Relaxed surfaces of CdTe2 (Pnnm)

Miller indices refer to the conventional cell with roughly a = 5.8 Å, b = 7.1 Å, c = 4.4 Å. A slab's termination, or an adsorbate's site, needn't be the most stable one. Unless it was free, the lattice is the bulk crystal's, which may come from another functional.

A (101) slab (8 Cd and 16 Te atoms), relaxed in PBEsol with the first 12 atoms held:
24
Lattice="7.2139 0 0 0 7.3121 0 0 0 26.3214" pbc="T T F"
Te 6.389 2.636 10.72
Te 4.432 6.292 10.72
Cd 3.607 1.754 11.396
Cd 0 5.41 11.396
Te 0.825 0.873 12.071
Te 2.782 4.529 12.071
Te 4.432 1.685 14.25
Te 6.389 5.341 14.25
Cd 0 0.803 14.926
Cd 3.607 4.459 14.926
Te 0.825 3.578 15.601
Te 2.782 7.234 15.601
Te 4.419 3.502 6.985
Te 6.402 7.158 6.985
Cd 7.061 2.514 7.963
Cd 3.76 6.17 7.963
Te 2.792 1.752 8.401
Te 0.815 5.408 8.401
Te 6.399 0.805 17.92
Te 4.422 4.461 17.92
Cd 3.454 0.043 18.358
Cd 0.153 3.699 18.358
Te 2.795 2.711 19.336
Te 0.812 6.367 19.336

A (010) slab (6 Cd and 12 Te atoms), relaxed in PBEsol:
18
Lattice="4.4474 0 0 0 5.804 0 0 0 34.0648" pbc="T T F"
Te 0 1.358 7.104
Cd 2.224 2.787 8.277
Te 0 4.812 8.574
Te 2.224 1.776 10.926
Cd 0 5.674 11.411
Te 2.224 4.068 12.46
Te 0 1.071 14.359
Cd 2.224 2.81 15.285
Te 0 4.665 16.019
Te 2.224 1.763 18.046
Cd 0 5.712 18.78
Te 2.224 3.973 19.706
Te 0 1.166 21.605
Cd 2.224 2.772 22.654
Te 0 4.678 23.139
Te 2.224 1.91 25.491
Cd 0 5.689 25.788
Te 2.224 4.26 26.96

A (211) slab (10 Cd and 20 Te atoms), relaxed in PBEsol with the first 8 atoms held:
30
Lattice="8.4747 0 0 3.8067 9.5402 0 0 0 24.6601" pbc="T T F"
Te 7.579 8.531 10.561
Te 6.175 6.492 11.796
Te 5.676 2.409 12.323
Cd 8.044 4.244 12.33
Te 10.412 6.078 12.337
Cd 9.947 9.014 12.33
Te 1.439 1.995 12.864
Te 3.841 9.497 14.1
Te 4.277 0.098 6.944
Te 6.893 0.619 7.303
Te 5.499 5.79 7.378
Cd 7.876 7.048 7.986
Te 10.094 5.337 8.066
Cd 6.263 3.289 8.26
Te 8.778 3.445 9.563
Cd 3.921 6.03 9.811
Te 11.583 8.97 9.769
Te 4.13 2.966 10.133
Cd 1.729 0.945 10.226
Cd 5.885 7.542 14.434
Te 3.483 5.521 14.527
Cd 3.692 2.458 14.849
Te 8.312 9.058 14.892
Te 7.31 5.042 15.097
Cd 9.826 5.199 16.4
Te 5.994 3.15 16.594
Cd 8.212 1.439 16.674
Te 2.114 2.697 17.282
Te 9.196 7.868 17.357
Te 11.811 8.389 17.717

A (011) slab (8 Cd and 16 Te atoms), relaxed in PBEsol with the first 10 atoms held:
24
Lattice="5.804 0 0 0 8.4747 0 0 0 29.5232" pbc="T T F"
Te 1.792 1.937 12.436
Te 1.11 6.175 12.436
Te 4.012 3.342 13.302
Te 4.694 7.579 13.302
Cd 0 1.473 14.762
Cd 2.902 5.71 14.762
Te 1.11 3.841 16.222
Te 1.792 8.078 16.222
Te 4.012 1.008 17.087
Te 4.694 5.245 17.087
Te 1.997 5.006 8.066
Te 0.727 0.577 8.63
Te 4.032 6.73 8.904
Cd 2.598 2.547 9.194
Cd 0.027 4.927 10.114
Te 5.048 2.206 10.467
Cd 2.626 8.086 10.964
Cd 5.528 7.571 18.559
Te 2.146 4.977 19.056
Cd 2.929 2.256 19.409
Cd 5.5 4.636 20.329
Te 1.13 0.453 20.62
Te 3.629 6.606 20.893
Te 4.899 2.177 21.457

A (011) slab (12 Cd and 24 Te atoms), relaxed in PBEsol with the first 10 atoms held:
36
Lattice="5.804 0 0 0 8.4747 0 0 0 37.0948" pbc="T T F"
Te 1.11 3.841 16.222
Te 1.792 8.078 16.222
Te 4.012 1.008 17.087
Te 4.694 5.245 17.087
Cd 2.902 3.376 18.547
Cd 0 7.613 18.547
Te 1.11 1.507 20.007
Te 1.792 5.744 20.007
Te 4.694 2.911 20.873
Te 4.012 7.149 20.873
Te 1.815 4.965 8.05
Te 0.567 0.554 8.677
Te 3.76 6.751 8.935
Cd 2.418 2.544 9.259
Cd 5.602 4.953 10.044
Te 4.896 2.213 10.487
Cd 2.254 8.061 11.036
Te 1.652 2.131 12.442
Te 0.781 6.065 12.469
Te 4.444 7.654 13.205
Te 3.991 3.354 13.331
Cd 5.744 1.417 14.744
Cd 2.951 5.703 14.792
Cd 0.049 5.286 22.303
Cd 2.842 1.097 22.35
Te 1.089 7.635 23.764
Te 1.542 3.335 23.89
Te 3.683 4.924 24.626
Te 4.554 0.384 24.653
Cd 5.156 2.929 26.059
Te 1.994 0.301 26.608
Cd 2.7 6.036 27.05
Cd 5.32 8.445 27.836
Te 0.858 4.239 28.16
Te 3.469 1.96 28.418
Te 4.717 6.024 29.045

A (111) slab (10 Cd and 20 Te atoms), relaxed in PBEsol with the first 12 atoms held:
30
Lattice="7.3121 0 0 2.7051 8.0313 0 0 0 29.8623" pbc="T T F"
Cd 1.902 3.376 12.19
Te 6.439 3.82 13.16
Te 8.333 7.654 13.532
Cd 5.558 6.616 13.776
Te 2.783 5.578 14.02
Te 1.971 1.38 14.392
Cd 6.509 1.825 15.361
Te 3.734 2.269 16.331
Te 5.627 6.102 16.703
Cd 2.853 5.064 16.947
Te 7.39 4.026 17.191
Te 9.284 7.86 17.563
Te 3.657 2.564 7.124
Te 5.595 0.635 7.643
Te 7.373 4.753 7.887
Cd 0.838 2.057 8.044
Cd 4.742 4.388 9.081
Te 1.918 5.291 9.885
Cd 8.176 7.978 10.483
Te 0.975 1.002 10.666
Te 5.455 6.916 10.804
Te 4.651 2.718 11.368
Cd 3.948 0.282 18.681
Te 1.115 0.937 19.31
Te 2.841 4.221 19.802
Cd 7.024 3.531 20.001
Te 4.645 2.148 20.923
Te 6.344 6.248 20.87
Cd 3.293 6.701 20.925
Te 8.307 7.567 22.321

A (212) slab (14 Cd and 28 Te atoms), relaxed in PBEsol with the first 16 atoms held:
42
Lattice="7.3121 0 0 2.7051 14.8534 0 0 0 25.9844" pbc="T T F"
Te 3.726 3.626 11.016
Cd 0.951 2.665 11.476
Te 7.382 5.527 11.481
Te 4.537 14.655 11.471
Te 5.488 1.703 11.936
Cd 4.607 6.168 12.334
Te 3.726 10.634 12.731
Te 1.832 6.809 13.186
Cd 8.263 9.672 13.191
Te 7.382 12.534 13.196
Te 5.488 8.71 13.651
Cd 4.607 13.175 14.048
Te 1.02 2.787 14.445
Cd 5.558 1.826 14.905
Te 4.677 4.688 14.91
Te 9.144 13.816 14.9
Te 6.637 4.72 7.293
Te 4.106 0.786 7.716
Te 2.942 6.342 7.875
Cd 4.209 3.601 8.219
Cd 6.745 0.672 8.288
Te 1.07 2.86 8.372
Cd 7.649 6.908 9.014
Te 6.516 11.481 8.994
Te 4.695 7.562 9.629
Te 2.789 13.267 9.823
Cd 4.022 10.352 9.899
Te 8.314 9.642 10.073
Cd 7.118 14.14 10.251
Te 2.814 0.846 15.264
Cd 1.895 5.243 16.016
Te 8.236 9.624 16.312
Cd 5.329 8.69 16.505
Te 6.336 5.752 16.836
Te 4.517 11.621 16.777
Cd 8.972 12.422 17.34
Te 2.724 7.771 17.361
Cd 2.219 0.524 18.025
Te 6.379 2.547 18.008
Te 6.335 12.918 18.442
Te 1.675 3.342 18.473
Te 9.66 14.78 19.021

A (212) slab (14 Cd and 28 Te atoms), relaxed in PBEsol with the first 18 atoms held:
42
Lattice="7.3121 0 0 2.7051 14.8534 0 0 0 26.8365" pbc="T T F"
Te 2.783 0.864 11.074
Cd 1.902 5.329 11.471
Te 8.333 9.795 11.868
Te 6.439 5.97 12.323
Cd 5.558 8.833 12.328
Te 4.677 11.695 12.334
Te 2.783 7.871 12.788
Cd 9.214 12.336 13.186
Te 5.627 1.948 13.583
Cd 2.853 0.987 14.043
Te 1.971 3.849 14.048
Te 6.439 12.977 14.038
Te 0.078 0.025 14.503
Cd 6.509 4.49 14.9
Te 5.627 8.956 15.298
Te 3.734 5.131 15.752
Cd 2.853 7.994 15.757
Te 9.284 10.856 15.763
Te 7.421 5.213 7.766
Te 3.902 10.795 8.183
Te 7.528 12.637 8.647
Cd 4.979 6.323 8.739
Te 2 6.919 8.857
Cd 8.632 9.921 9.052
Te 5.669 8.999 9.337
Te 1.129 2.895 9.729
Cd 4.945 13.099 9.875
Te 9.311 13.762 10.451
Cd 5.978 1.719 10.74
Te 4.616 4.451 10.867
Te 7.437 7.008 16.021
Cd 6.372 11.675 16.539
Te 2.9 0.932 17.099
Cd 9.966 14.71 17.318
Te 6.57 2.765 17.554
Te 3.677 11.971 17.642
Cd 3.7 3.642 18.19
Te 7.312 13.889 18.194
Cd 7.62 6.354 18.788
Te 2.838 7.834 18.764
Te 1.037 3.727 19.452
Te 4.753 6 19.615

A (110) slab (16 Cd and 32 Te atoms), relaxed in PBEsol with the first 28 atoms held:
48
Lattice="8.8949 0 0 0 9.2589 0 0 0 32.4684" pbc="T T F"
Cd 0 3.638 11.712
Cd 4.447 3.638 11.712
Cd 2.224 8.268 11.712
Cd 6.671 8.268 11.712
Te 2.224 5.404 12.591
Te 6.671 5.404 12.591
Te 0 8.748 13.625
Te 4.447 8.748 13.625
Te 0 2.167 14.321
Te 4.447 2.167 14.321
Te 2.224 5.511 15.356
Te 6.671 5.511 15.356
Cd 2.224 2.647 16.234
Cd 6.671 2.647 16.234
Cd 0 7.277 16.234
Cd 4.447 7.277 16.234
Te 2.224 9.043 17.113
Te 6.671 9.043 17.113
Te 0 3.127 18.147
Te 4.447 3.127 18.147
Te 0 5.805 18.843
Te 4.447 5.805 18.843
Te 2.224 9.149 19.878
Te 6.671 9.149 19.878
Cd 0 1.656 20.756
Cd 4.447 1.656 20.756
Cd 2.224 6.285 20.756
Cd 6.671 6.285 20.756
Te 2.725 1.664 8.08
Te 6.903 2.227 8.18
Cd 0.202 0.564 8.427
Cd 1.85 4.332 8.615
Te 8.114 4.936 8.779
Te 4.394 5.204 9.129
Te 4.44 7.877 9.795
Te 0.012 7.557 9.926
Te 2.204 1.87 10.828
Te 6.604 1.856 10.892
Te 2.157 3.438 21.577
Te 6.652 3.425 21.64
Te 4.46 6.996 22.542
Te 8.887 6.677 22.673
Te 8.841 0.09 23.34
Te 3.666 0.359 23.689
Cd 6.297 0.962 23.853
Cd 4.65 4.73 24.041
Te 2.456 3.067 24.289
Te 7.173 3.63 24.388
